Relaxed structures: amorphous Sb16Ge9Se75

A learned potential made each cell by melting and quenching, and DFT then relaxed it at 0 K.

A cell of the glass, with its volume free (9 Ge, 16 Sb and 75 Se atoms), relaxed in r2SCAN+rVV10:
100
Lattice="14.4658 0 0 0 14.4658 0 0 0 14.4658" pbc="T T T"
Se 13.569 3.146 0.149
Se 13.986 7.254 0.06
Se 3.463 5.482 0.191
Se 0.818 1.602 0.273
Se 10.599 4.531 0.927
Se 12.567 12.886 0.994
Ge 10.768 11.363 1.137
Se 2.065 12.003 1.213
Se 8.682 12.525 1.312
Se 8.224 7.389 1.461
Ge 10.432 8.254 1.468
Se 2.86 7.241 1.648
Sb 14.222 10.96 1.831
Se 11.744 6.304 2.039
Se 7.624 1.816 2.141
Se 2.334 1.924 2.096
Se 5.114 7.695 2.285
Se 5.161 13.338 2.271
Se 5.377 10.107 2.374
Sb 10.16 1.508 2.652
Se 0.225 4.806 2.899
Se 10.891 9.931 3.097
Se 7.515 9.995 3.417
Sb 2.779 13.244 3.404
Se 13.54 0.982 3.704
Se 0.721 8.306 3.694
Ge 0.761 2.677 3.808
Se 9.986 13.578 3.892
Sb 6.568 0.322 3.987
Se 13.953 11.922 4.218
Se 4.695 2.06 4.402
Se 7.941 5.653 4.476
Se 10.378 2.921 4.871
Se 3.487 6.031 4.92
Se 3.312 11.132 4.965
Se 7.536 11.52 5.149
Sb 0.851 5.935 5.151
Se 9.664 7.104 5.247
Ge 12.061 1.429 5.562
Sb 0.385 9.949 5.645
Se 1.569 3.118 5.928
Se 12.562 8.465 6.029
Se 10.929 13.881 6.071
Se 7.646 4.507 6.527
Se 1.997 14.345 6.739
Sb 4.066 1.438 6.859
Ge 3.439 12.445 6.951
Se 5.494 7.938 7.136
Ge 3.71 6.396 7.203
Se 7.53 10.308 7.249
Se 5.507 13.621 7.244
Se 13.038 2.256 7.526
Sb 8.714 6.713 7.677
Se 1.736 7.526 7.886
Se 13.946 12.661 8.021
Se 12.757 8.095 8.311
Se 2.976 10.74 8.509
Se 8.408 2.342 8.701
Se 10.661 5.256 8.733
Se 8.66 11.688 8.725
Ge 13.106 0.286 8.831
Se 4.614 4.774 8.757
Se 10.944 11.106 8.866
Se 10.722 8.781 9.299
Se 2.914 3.256 9.373
Se 5.984 8.199 9.466
Se 14.194 4.67 9.74
Se 10.993 14.322 9.741
Se 6.464 2.078 10.009
Sb 5.328 10.715 9.989
Sb 1.521 6.459 10.219
Sb 0.786 12.653 10.342
Sb 9.142 4.105 10.548
Se 4.102 13.948 10.455
Se 0.171 0.764 10.578
Sb 6.718 14.047 10.734
Se 0.129 8.516 11.05
Sb 12.274 5.702 11.21
Se 11.412 3.279 11.505
Se 7.416 9.723 11.645
Se 2.516 3.536 11.7
Se 13.365 11.581 11.73
Se 3.531 10.412 11.906
Se 6.227 5.332 12.019
Sb 11.996 13.823 12.145
Se 9.625 6.821 12.321
Se 9.852 12.324 12.286
Sb 4.11 6.765 12.509
Se 3.293 0.047 12.59
Se 4.161 2.233 12.745
Se 1.111 8.41 13.222
Se 14.173 5.147 13.345
Se 6.525 14.163 13.305
Se 4.502 9.298 13.754
Se 6.738 10.111 13.817
Ge 8.849 13.863 13.778
Se 10.097 1.333 13.853
Se 7.081 4.258 13.919
Se 10.772 9.593 13.992
Ge 8.881 5.803 14.248

A cell of the glass, with its volume free (9 Ge, 16 Sb and 75 Se atoms), relaxed in r2SCAN+rVV10:
100
Lattice="14.4738 0 0 0 14.4738 0 0 0 14.4738" pbc="T T T"
Se 0.659 2.421 0.19
Se 4.773 3.041 0.187
Ge 9.374 3.904 0.166
Sb 11.114 11.6 0.167
Se 9.848 0.453 0.254
Sb 2.766 4.835 0.257
Se 12.152 14.371 0.308
Se 4.912 6.456 0.525
Se 4.35 8.715 0.766
Se 0.927 7.162 1.242
Se 13.266 10.487 1.202
Se 7.353 11.096 1.237
Sb 6.274 13.503 1.209
Se 11.408 3.489 1.313
Sb 2.488 0.588 1.382
Se 0.589 13.31 1.659
Se 7.868 3.053 1.802
Se 11.844 6.852 2.154
Se 4.143 12.953 2.443
Sb 2.032 9.347 2.591
Se 9.907 12.022 2.586
Se 2.539 4.09 2.803
Sb 9.464 6.251 3.055
Sb 11.986 9.221 3.102
Se 6.51 10.031 3.182
Sb 9.956 2.487 3.294
Ge 1.667 6.211 3.259
Se 7.521 14.137 3.487
Se 11.571 13.329 3.584
Se 3.332 7.698 4.068
Se 5.717 0.983 4.34
Se 13.453 1.448 4.321
Sb 0.66 13.708 4.289
Se 14.251 8.752 4.49
Se 6.092 4.78 4.674
Se 2.79 11.391 4.67
Se 10.227 4.55 4.847
Se 14.335 6.407 4.836
Se 9.039 8.114 4.828
Se 13.139 11.998 4.765
Sb 6.084 11.781 5.069
Se 7.085 2.697 5.272
Sb 0.541 3.19 5.346
Se 2.675 1.695 5.61
Se 8.72 11.484 5.776
Se 10.881 7.558 6.285
Se 5.423 9.536 6.323
Se 1.674 10.384 6.528
Se 6.024 5.655 6.848
Se 11.532 9.545 7.275
Se 7.774 0.455 7.404
Se 2.433 6.529 7.521
Se 0.212 13.795 7.573
Ge 1.683 1.198 7.733
Sb 7.553 9.318 7.734
Ge 8.609 12.768 7.727
Se 4.021 13.323 7.677
Se 4.044 4.886 7.889
Se 0.313 3.097 8.014
Ge 1.941 12.198 8.004
Se 11.489 3.731 8.213
Se 11.622 1.367 8.554
Se 9.139 3.823 8.684
Se 10.76 12.897 8.814
Se 14.404 8.642 9.014
Se 3.436 0.572 9.222
Se 7.259 11.517 9.249
Se 13.353 6.535 9.307
Se 5.877 7.989 9.354
Sb 9.18 1.323 9.477
Ge 2.115 7.828 9.5
Se 10.801 9.147 9.521
Se 3.459 9.787 9.853
Se 6.177 2.856 10.129
Se 1.669 11.359 10.2
Sb 9.882 11.305 10.721
Se 2.675 2.84 11.305
Se 13.33 3.131 11.338
Se 6.457 4.768 11.434
Sb 9.063 5.253 11.505
Se 1.981 6.547 11.54
Ge 14.061 6.55 11.583
Se 6.72 7.921 11.568
Se 6.147 1.054 11.676
Se 0.261 14.232 11.733
Se 12.309 11.72 12.008
Sb 12.181 14.339 12.049
Ge 0.687 2.007 12.385
Se 7.158 10.005 12.442
Se 9.599 2.906 12.493
Se 11.232 8.482 12.466
Se 5.031 11.154 12.729
Ge 4.158 1.721 12.809
Se 13.059 4.871 12.895
Se 13.598 8.496 12.854
Se 3.632 9.353 13.021
Se 9.04 13.247 13.298
Se 3.291 14.133 13.552
Se 8.741 6.077 14.023
Se 10.02 9.189 14.314

A cell of the glass, with its volume free (9 Ge, 16 Sb and 75 Se atoms), relaxed in r2SCAN+rVV10:
100
Lattice="14.4581 0 0 0 14.4581 0 0 0 14.4581" pbc="T T T"
Se 12.845 2.912 0.007
Se 13.577 10.543 0.022
Sb 11.085 11.48 0.127
Se 7.69 11.438 0.92
Se 3.562 0.513 1.069
Se 9.446 7.528 1.15
Se 7.626 4.224 1.17
Se 0.14 14.196 1.596
Se 11.416 3.285 1.879
Se 6.944 2.108 2.017
Se 3.784 10.878 2.047
Se 1.811 3.335 2.095
Se 2.834 6.738 2.128
Se 10.037 9.572 2.171
Se 14.363 10.838 2.158
Sb 8.884 13.428 2.495
Se 11.248 12.284 2.586
Ge 1.849 1.034 2.66
Se 14.225 8.635 3.171
Ge 3.43 8.804 3.165
Se 5.731 13.948 3.239
Se 12.157 1.727 3.436
Se 0.156 4.495 3.424
Se 8.712 1.779 3.556
Sb 5.907 11.296 3.59
Se 6.242 4.459 4.36
Se 5.388 8.467 4.397
Se 8.638 6.976 4.474
Se 4.705 2.608 4.596
Se 1.523 8.928 4.687
Se 2.268 0.615 4.927
Se 13.703 2.985 4.858
Sb 10.097 4.871 4.887
Sb 1.595 12.513 4.879
Se 13.413 13.175 4.916
Se 8.668 12.619 4.996
Sb 11.568 8.687 5.094
Se 12.292 6.178 5.284
Sb 7.027 0.223 5.378
Sb 4.409 6.018 5.356
Se 4.318 11.606 5.852
Se 3.318 3.6 6.234
Se 9.266 8.352 6.345
Se 10.74 0.427 6.71
Se 13.281 9.345 7.013
Se 5.119 13.471 7.029
Se 5.959 6.777 7.334
Se 9.55 4.439 7.439
Sb 13.402 12.88 7.44
Se 1.494 12.257 7.458
Se 12.149 1.998 7.637
Se 6.589 2.537 7.705
Se 2.557 8.893 7.894
Se 6.51 10.076 7.922
Se 2.695 6.498 8.112
Se 14.186 0.852 8.219
Se 0.531 5.681 8.384
Sb 7.225 4.912 8.57
Se 9.322 14.135 8.552
Sb 4.239 2.034 8.712
Se 10.141 10.08 8.749
Ge 12.06 8.716 8.935
Ge 4.489 9.441 9.143
Se 11.519 6.415 9.311
Sb 6.462 12.208 9.473
Sb 9.015 1.944 9.912
Sb 8.19 8.679 9.919
Se 4.221 4.23 10.138
Se 4.005 11.527 10.168
Se 11.789 12.941 10.472
Se 0.399 5.174 10.69
Se 5.095 7.896 10.816
Se 13.534 9.037 10.781
Sb 1.301 14.147 10.855
Se 5.119 0.801 11.02
Ge 13.092 6.719 11.114
Se 11.259 2.313 11.248
Se 7.709 10.694 11.48
Se 13.858 12.49 11.519
Se 8.527 14.368 11.636
Ge 5.301 2.991 11.885
Se 7.446 4.185 11.903
Se 9.683 7.361 11.85
Ge 10.97 0.096 12.021
Se 0.907 1.605 12.587
Sb 4.906 9.684 12.772
Se 2.309 12.669 12.844
Se 2.966 5.309 13.071
Se 12.36 6.427 13.361
Se 2.403 8.928 13.382
Se 8.977 8.683 13.618
Se 8.836 3.565 13.73
Se 4.118 3.453 13.922
Se 7.56 0.531 13.987
Ge 1.649 0.014 14.198
Se 13.997 4.925 14.187
Se 11.566 14.21 14.213
Se 6.289 13.085 14.313
Ge 3.594 7.175 14.397
Se 5.859 7.789 14.36

A cell of the glass, with its volume free (9 Ge, 16 Sb and 75 Se atoms), relaxed in r2SCAN+rVV10:
100
Lattice="14.5278 0 0 0 14.5278 0 0 0 14.5278" pbc="T T T"
Se 1.177 14.1 0.043
Ge 12.633 10.841 0.059
Se 3.133 7.663 0.349
Sb 9.507 12.674 0.314
Se 4.559 3.92 0.4
Se 2.258 1.526 0.847
Sb 5.689 8.651 1.025
Sb 4.734 12.959 1.077
Ge 6.018 2.186 1.238
Se 14.188 9.463 1.193
Se 11.096 1.706 1.45
Se 8.185 3.093 1.493
Sb 12.622 5.917 1.588
Se 8.727 9.7 1.629
Se 11.631 12.097 1.755
Se 13.261 1.134 2.118
Se 6.665 6.341 2.076
Se 0.592 5.711 2.295
Se 2.865 10.779 2.257
Se 8.309 13.429 2.537
Se 10.613 8.851 2.823
Sb 0.737 12.062 2.944
Se 5.188 1.594 3.367
Ge 8.069 11.229 3.385
Se 11.753 4.301 3.469
Se 9.608 5.297 3.5
Se 0.154 7.605 3.635
Se 5.919 10.342 3.815
Se 2.165 13.999 4.088
Se 12.833 14.427 4.15
Se 9.754 7.41 4.466
Sb 6.769 3.263 4.615
Se 9.037 1.823 4.678
Se 3.726 4.979 4.698
Se 0.544 2.939 4.8
Se 14.319 10.729 4.958
Ge 0.35 0.579 5.149
Se 3.244 8.878 5.329
Se 9.422 10.707 5.285
Se 6.621 13.689 5.549
Sb 4.8 11.795 5.679
Se 0.4 6.748 5.834
Ge 2.533 3.364 6.014
Se 6.619 7.311 6.222
Se 3.808 1.379 6.421
Se 12.738 6.307 6.616
Sb 4.09 6.785 6.614
Se 11.949 8.529 6.634
Sb 1.126 9.467 6.885
Se 9.075 1.265 6.977
Se 5.761 2.55 6.986
Sb 8.061 12.145 6.997
Se 10.161 13.835 7.275
Se 0.591 14.486 7.459
Se 10.452 4.734 7.815
Se 5.928 10.88 7.844
Se 8.18 4.114 8.015
Se 2.4 11.431 8.103
Se 2.169 4.428 8.154
Se 13.234 9.578 8.237
Ge 7.152 6.265 8.268
Se 13.025 14.189 8.43
Se 0.024 3.589 8.625
Se 1.79 7.723 8.903
Se 12.168 1.637 9.497
Se 5.154 5.704 9.458
Se 6.79 14.034 9.544
Se 8.62 7.458 9.695
Ge 10.241 5.722 9.976
Se 1.021 11.461 9.988
Se 8.995 11.15 10.1
Se 8.103 1.243 10.41
Se 2.394 0.511 10.686
Ge 1.752 9.256 10.662
Se 10.867 12.442 10.717
Sb 0.871 2.378 10.776
Se 12.089 6.716 11.04
Se 7.211 12.293 11.109
Se 6.387 4.712 11.289
Sb 12.499 10.408 11.341
Se 6.253 2.422 11.453
Se 9.852 3.957 11.54
Se 3.918 9.728 11.54
Se 13.085 1.577 11.644
Se 1.906 4.091 12.317
Sb 4.125 7.305 12.411
Se 0.439 8.336 12.352
Ge 11.217 5.39 12.886
Se 13.738 12.125 12.902
Sb 3.557 2.145 13.191
Se 6.572 7.87 13.17
Se 11.093 9.539 13.348
Se 3.029 13.016 13.576
Se 13.051 4.431 13.998
Se 10.517 0.44 14.079
Se 6.118 0.385 14.247
Se 6.031 11.227 14.246
Sb 1.821 9.957 14.258
Sb 7.497 5.2 14.467
Se 9.852 6.503 14.473

A cell of the glass, with its volume free (9 Ge, 16 Sb and 75 Se atoms), relaxed in r2SCAN+rVV10:
100
Lattice="14.5053 0 0 0 14.5053 0 0 0 14.5053" pbc="T T T"
Se 6.84 4.035 0.409
Se 8.454 11.436 0.821
Se 14.448 5.445 0.919
Se 4.329 11.488 0.88
Se 13.078 14.306 1.034
Se 14.339 3.129 1.113
Se 9.159 6.325 1.347
Se 5.234 0.962 1.411
Se 11.041 7.763 1.49
Ge 14.47 12.425 1.479
Se 10.031 3.048 1.643
Se 6.447 9.316 2.016
Se 12.787 10.821 2.047
Se 1.865 2.488 2.063
Se 7.697 13.396 2.117
Sb 11.182 12.94 2.221
Se 2.103 9.636 2.684
Ge 8.085 7.808 2.874
Se 1.371 13.202 3.216
Se 10.28 1.52 3.419
Se 10.125 8.879 3.493
Se 3.226 6.186 3.681
Se 4.925 12.475 3.72
Se 13.828 7.008 3.84
Sb 13.845 0.908 4.141
Ge 1.575 7.804 4.087
Ge 6.259 10.51 4.099
Se 6.955 6.29 4.301
Se 8.806 4.756 4.416
Sb 2.953 11.063 4.742
Se 11.812 2.472 4.936
Se 3.975 2.788 4.94
Se 8.395 10.911 4.933
Se 12.273 13.382 4.922
Sb 14.026 11.409 5.047
Sb 2.016 4.499 5.261
Se 6.954 1.594 5.564
Se 4.824 9.361 5.566
Ge 13.533 7.968 5.998
Se 8.653 14.337 6.006
Se 12.126 9.868 6.185
Sb 2.892 0.796 6.28
Se 8.073 3.521 6.27
Se 0.438 1.614 6.425
Se 1.341 8.462 6.406
Sb 6.958 12.254 7.181
Se 0.476 12.449 7.266
Se 13.477 4.568 7.387
Se 2.895 5.491 7.537
Se 12.382 6.616 7.566
Se 5.779 6.939 7.614
Se 9.877 0.697 7.782
Se 8.079 7.486 7.785
Sb 4.801 3.789 8.036
Se 9.172 11.246 8.08
Se 3.434 11.459 8.488
Se 3.267 1.747 8.641
Sb 13.052 11.628 8.768
Se 6.424 13.986 9.109
Se 5.397 10.38 9.251
Se 14.013 9.231 9.448
Se 4.943 8.045 9.526
Se 8.975 4.338 9.606
Sb 0.394 4.325 9.653
Ge 8.671 14.266 9.661
Se 13.59 2.128 9.968
Se 1.296 14.16 10.054
Se 10.431 8.108 10.169
Sb 8.181 6.815 10.278
Se 9.507 12.12 10.258
Se 3.165 12.849 10.484
Se 4.841 4.45 10.596
Se 13.9 12.975 10.846
Se 1.19 9.612 11.002
Se 5.728 2.367 11.264
Ge 8.01 3.077 11.324
Se 13.483 5.833 11.381
Se 9.375 1.085 11.518
Se 7.378 9.821 11.923
Se 12.124 10.597 12.436
Sb 14.009 1.955 12.532
Se 1.721 3.376 12.516
Sb 11.135 8.204 12.662
Se 6.419 13.558 12.789
Se 5.483 8.768 12.894
Se 12.117 3.735 12.984
Ge 14.364 10.059 12.956
Se 8.267 4.635 13.12
Sb 0.927 6.265 13.115
Se 3.896 10.43 13.27
Se 2.8 14.504 13.351
Se 8.874 9.193 13.65
Se 1.019 11.907 13.909
Se 9.917 12.874 14.031
Se 10.877 2.037 14.19
Sb 8.054 0.278 14.405
Se 4.674 4.635 14.384
Ge 4.743 13.642 14.442
Sb 3.382 2.275 14.455
Se 14.28 8.278 14.469

A cell of the glass, with its volume free (9 Ge, 16 Sb and 75 Se atoms), relaxed in r2SCAN+rVV10:
100
Lattice="14.4834 0 0 0 14.4834 0 0 0 14.4834" pbc="T T T"
Se 13.731 4.007 0.018
Sb 4.198 0.774 0.119
Se 0.543 10.422 0.149
Se 10.203 2.964 0.172
Sb 12.741 6.479 0.263
Se 9.893 0.659 0.575
Se 7.099 10.026 0.648
Se 7.03 7.648 0.694
Se 2.913 12.913 0.804
Se 2.995 4.044 0.986
Se 11.451 9.532 1.03
Se 5.514 4.396 1.054
Sb 0.128 12.997 1.347
Sb 10.079 11.767 1.357
Se 6.421 13.739 1.599
Sb 9.273 6.8 1.744
Se 8.12 4.529 1.968
Ge 2.548 7.537 2.015
Se 0.377 1.311 2.139
Se 7.225 1.228 2.506
Se 11.952 12.866 2.81
Se 2.471 5.281 2.92
Se 0.519 8.475 2.877
Sb 12.224 1.586 3.116
Se 12.616 4.228 3.137
Se 4.23 8.767 3.19
Se 8.813 10.873 3.416
Se 5.18 1.931 3.514
Sb 5.566 6.571 3.459
Se 1.019 12.463 3.76
Sb 4.407 14.032 4.148
Ge 0.789 0.306 4.265
Se 7.565 7.836 4.64
Se 9.657 2.041 4.731
Se 9.076 4.273 4.825
Se 1.505 7.766 4.938
Sb 10.998 10.934 4.874
Se 13.29 0.932 5.407
Se 2.661 1.145 5.407
Se 12.281 4.328 5.44
Se 6.631 13.783 5.548
Se 4.686 5.647 5.815
Se 12.192 7.475 6.119
Se 0.012 4.337 6.213
Se 10.402 13.099 6.227
Se 13.929 10.727 6.318
Ge 14.411 6.721 6.4
Se 5.353 10.154 6.727
Sb 6.869 6.583 6.767
Se 3.001 10.199 6.761
Se 9.71 9.598 6.91
Se 9.047 5.16 7.178
Ge 5.911 12.438 7.31
Se 14.349 12.689 7.575
Se 8.401 1.232 7.656
Ge 9.596 11.702 7.948
Sb 12.831 9.087 8.082
Se 4.007 13.539 8.176
Se 5.224 2.672 8.251
Sb 10.457 2.745 8.389
Se 0.543 7.649 8.474
Se 1.18 1.459 8.566
Ge 2.964 11.488 8.766
Se 2.263 4.505 8.93
Se 6.908 8.185 8.979
Se 7.542 12.206 9.043
Se 11.995 0.739 9.099
Se 13.031 4.472 9.264
Se 6.85 1.351 9.392
Se 3.864 6.2 9.369
Se 10.298 6.959 9.509
Se 0.753 11.8 9.577
Se 11.35 11.776 9.61
Sb 3.304 2.374 10.007
Sb 13.835 2.143 10.252
Se 8.107 6.834 10.393
Se 4.344 10.63 10.504
Se 9.439 3.349 10.701
Se 2.829 7.488 11.031
Sb 11.336 5.07 11.164
Se 9.4 14.344 11.495
Ge 10.291 12.159 11.681
Se 4.928 4.694 11.835
Se 12.692 9.037 11.782
Se 9.085 10.115 11.981
Se 2.613 10.609 12.127
Se 4.843 13.966 12.399
Se 0.931 14.273 12.445
Se 13.872 7.105 12.463
Sb 2.553 5.592 12.831
Se 6.962 10.551 12.868
Ge 2.813 12.847 12.89
Se 12.166 12.553 13.137
Se 12.167 2.831 13.216
Se 1.909 1.737 13.366
Se 5.786 3.215 13.526
Se 8.22 14.429 13.53
Ge 12.858 10.358 13.771
Se 10.346 6.135 13.889
Se 3.254 7.664 14.252
